Relaxed point defects in AcLuS3 (Pnma)

Each is one defect in a periodic cell, named by the atoms that it adds and removes. Nearby atoms may have rearranged, and its site needn't be the most stable one. Unless it was free, the lattice is the bulk crystal's, which may come from another functional.

Br in place of one S atom (Ac16BrLu16S47, charge +1), relaxed in r2SCAN+rVV10:
80
Lattice="8.2504 -8.1901 0 8.2504 8.1901 0 0 0 14.0003" pbc="T T T"
S 5.396 -3.019 0.209
S 5.457 1.023 0.192
S 13.717 1.022 0.179
S 5.397 5.064 0.208
Lu 9.597 -3.081 0.789
Lu 9.604 1.023 0.79
Lu 9.6 5.125 0.789
Lu 1.369 1.022 0.883
S 8.059 -5.123 1.59
S 8.088 -1.029 1.605
S 8.087 3.075 1.605
S 8.059 7.167 1.589
Ac 4.864 -1.014 2.44
Ac 13.071 -1.026 2.444
Ac 4.863 3.056 2.439
Ac 13.071 3.067 2.444
S 10.826 -3.09 3.056
S 2.579 1.024 3.097
S 10.829 1.024 3.063
S 10.828 5.138 3.057
S 6.689 -3.073 3.937
S 6.712 1.02 3.947
S 14.934 1.02 3.929
S 6.689 5.112 3.937
Ac 8.953 -5.111 4.603
Ac 8.975 -1.033 4.593
Ac 8.976 3.079 4.593
Ac 8.953 7.156 4.603
S 3.938 -1.01 5.399
S 12.169 -1.049 5.393
S 3.938 3.054 5.399
S 12.169 3.093 5.394
Lu 5.448 -3.05 6.205
Lu 5.472 1.023 6.216
Lu 13.65 1.023 6.163
Lu 5.447 5.096 6.205
S 9.565 -3.086 6.82
S 1.316 1.021 6.812
S 9.575 1.021 6.812
S 9.566 5.129 6.82
S 6.925 -5.119 7.144
S 15.176 -1.027 7.147
S 6.955 -1.029 7.188
S 6.955 3.073 7.184
Lu 11.067 -5.125 7.796
Lu 2.818 -1.023 7.796
Lu 11.05 -1.038 7.798
Lu 11.05 3.079 7.798
S 4.325 -3.072 8.608
S 12.575 -3.076 8.608
S 4.336 1.022 8.606
S 12.573 1.021 8.587
Ac 7.509 -7.166 9.249
Ac 7.538 -3.085 9.408
Ac 7.557 1.025 9.401
Ac 7.538 5.119 9.408
S 1.549 -0.995 10.049
S 9.804 -5.147 10.052
S 9.807 -1.03 10.059
S 9.812 3.079 10.062
S 5.695 -5.126 10.944
S 5.709 -1.036 10.947
S 13.95 -1.026 10.942
S 5.704 3.076 10.95
Ac 3.386 -3.06 11.558
Ac 11.637 -3.076 11.559
Ac 3.533 1.02 11.569
Ac 11.683 1.02 11.582
Br 8.42 -7.168 12.342
S 8.433 -3.088 12.4
S 8.464 1.022 12.394
S 8.433 5.132 12.402
Lu 6.955 -1.008 13.214
Lu 6.956 3.054 13.214
Lu 6.808 -4.982 13.266
Lu 15.059 -1.161 13.267
S 11.037 -5.162 13.778
S 2.787 -0.984 13.78
S 11.083 -1.033 13.802
S 11.084 3.078 13.799

Br in place of one S atom (Ac16BrLu16S47, charge +1), relaxed in HSE06:
80
Lattice="8.2504 -8.1901 0 8.2504 8.1901 0 0 0 14.0003" pbc="T T T"
S 5.417 -3.075 0.208
S 5.413 1.022 0.205
S 13.677 1.022 0.222
S 5.417 5.12 0.208
Lu 9.581 -3.059 0.778
Lu 1.346 1.022 0.789
Lu 9.567 1.022 0.789
Lu 9.581 5.102 0.778
S 8.066 -5.114 1.596
S 8.048 -1.025 1.596
S 8.047 3.069 1.596
S 8.067 7.158 1.596
Ac 4.848 -1.026 2.414
Ac 13.09 -1.019 2.418
Ac 4.847 3.068 2.413
Ac 13.09 3.061 2.418
S 10.825 -3.059 3.052
S 2.565 1.025 3.08
S 10.82 1.025 3.057
S 10.826 5.109 3.052
S 6.714 -3.068 3.923
S 6.694 1.02 3.935
S 14.999 1.02 3.945
S 6.714 5.108 3.923
Ac 8.974 -5.053 4.48
Ac 8.974 7.1 4.479
Ac 8.967 -1.007 4.56
Ac 8.968 3.053 4.56
S 3.926 -1.044 5.413
S 12.197 -1.017 5.39
S 3.927 3.089 5.414
S 12.197 3.061 5.39
Lu 5.5 -3.111 6.195
Lu 5.453 1.023 6.208
Lu 13.73 1.023 6.201
Lu 5.501 5.158 6.196
S 9.564 -3.069 6.793
Br 1.316 1.023 6.806
S 9.53 1.022 6.78
S 9.564 5.112 6.793
S 6.987 -5.147 7.207
S 6.932 -1.033 7.212
S 15.238 -0.998 7.207
S 6.932 3.079 7.213
Lu 11.165 -4.957 7.849
Lu 2.912 -1.189 7.848
Lu 11.019 -0.994 7.779
Lu 11.02 3.038 7.779
S 4.366 -3.172 8.621
S 12.617 -2.972 8.621
S 4.268 1.022 8.58
S 12.563 1.023 8.603
Ac 7.553 -3.073 9.426
Ac 7.505 1.02 9.43
Ac 7.552 5.117 9.427
Ac 7.413 -7.17 9.531
S 9.793 -5.127 10.031
S 1.543 -1.015 10.032
S 9.786 -1.019 10.055
S 9.784 3.068 10.055
S 5.646 -1.033 10.925
S 5.647 3.073 10.924
S 5.653 -5.129 10.959
S 13.902 -1.021 10.96
Ac 3.394 -3.079 11.598
Ac 11.644 -3.065 11.598
Ac 3.39 1.025 11.561
Ac 11.618 1.025 11.578
S 8.43 -7.167 12.402
S 8.429 -3.074 12.388
S 8.42 1.023 12.388
S 8.429 5.119 12.388
Lu 6.905 -5.116 13.218
Lu 6.896 -1.024 13.195
Lu 15.156 -1.028 13.218
Lu 6.896 3.069 13.196
S 11.068 -5.119 13.792
S 2.817 -1.026 13.791
S 11.067 -1.017 13.793
S 11.068 3.062 13.794

Br in place of one S atom (Ac16BrLu16S47, atomic moments summing to 0.3 μB), relaxed in HSE06:
80
Lattice="8.2504 -8.1901 0 8.2504 8.1901 0 0 0 14.0003" pbc="T T T"
S 5.419 -3.075 0.205
S 5.415 1.022 0.201
S 13.679 1.022 0.22
S 5.419 5.119 0.205
Lu 9.584 -3.057 0.776
Lu 1.349 1.022 0.786
Lu 9.571 1.022 0.786
Lu 9.584 5.102 0.776
S 8.068 -5.114 1.594
S 8.049 -1.024 1.594
S 8.049 3.069 1.594
S 8.069 7.158 1.594
Ac 4.832 -1.028 2.419
Ac 13.075 -1.021 2.424
Ac 4.833 3.069 2.419
Ac 13.074 3.062 2.424
S 10.818 -3.059 3.056
S 2.56 1.023 3.082
S 10.814 1.024 3.06
S 10.818 5.106 3.056
S 6.705 -3.065 3.919
S 6.682 1.022 3.931
S 14.989 1.022 3.939
S 6.704 5.109 3.919
Ac 8.961 -5.053 4.474
Ac 8.96 7.101 4.474
Ac 8.951 -1.003 4.555
Ac 8.951 3.052 4.556
S 3.928 -1.044 5.415
S 12.201 -1.016 5.392
S 3.928 3.089 5.416
S 12.201 3.061 5.392
Lu 5.503 -3.11 6.198
Lu 5.455 1.023 6.212
Lu 13.733 1.023 6.203
Lu 5.503 5.157 6.199
S 9.565 -3.066 6.794
Br 1.318 1.023 6.806
S 9.533 1.023 6.784
S 9.565 5.109 6.794
S 6.989 -5.147 7.206
S 6.932 -1.032 7.209
S 15.239 -0.999 7.205
S 6.931 3.078 7.211
Lu 11.158 -4.954 7.844
Lu 2.906 -1.192 7.843
Lu 11.017 -0.993 7.775
Lu 11.019 3.037 7.775
S 4.365 -3.17 8.619
S 12.615 -2.975 8.62
S 4.266 1.022 8.578
S 12.565 1.022 8.602
Ac 7.563 -3.073 9.429
Ac 7.521 1.019 9.432
Ac 7.563 5.116 9.43
Ac 7.426 -7.171 9.533
S 9.799 -5.129 10.034
S 1.551 -1.017 10.036
S 9.794 -1.021 10.058
S 9.793 3.066 10.057
S 5.653 -1.031 10.923
S 5.656 3.074 10.922
S 5.66 -5.126 10.956
S 13.909 -1.021 10.958
Ac 3.407 -3.081 11.596
Ac 11.657 -3.065 11.595
Ac 3.404 1.026 11.559
Ac 11.634 1.025 11.575
S 8.43 -7.167 12.404
S 8.428 -3.073 12.39
S 8.42 1.023 12.39
S 8.429 5.119 12.39
Lu 6.902 -5.117 13.222
Lu 6.893 -1.024 13.2
Lu 15.153 -1.028 13.222
Lu 6.893 3.069 13.2
S 11.067 -5.118 13.793
S 2.816 -1.026 13.792
S 11.066 -1.017 13.795
S 11.066 3.063 13.797
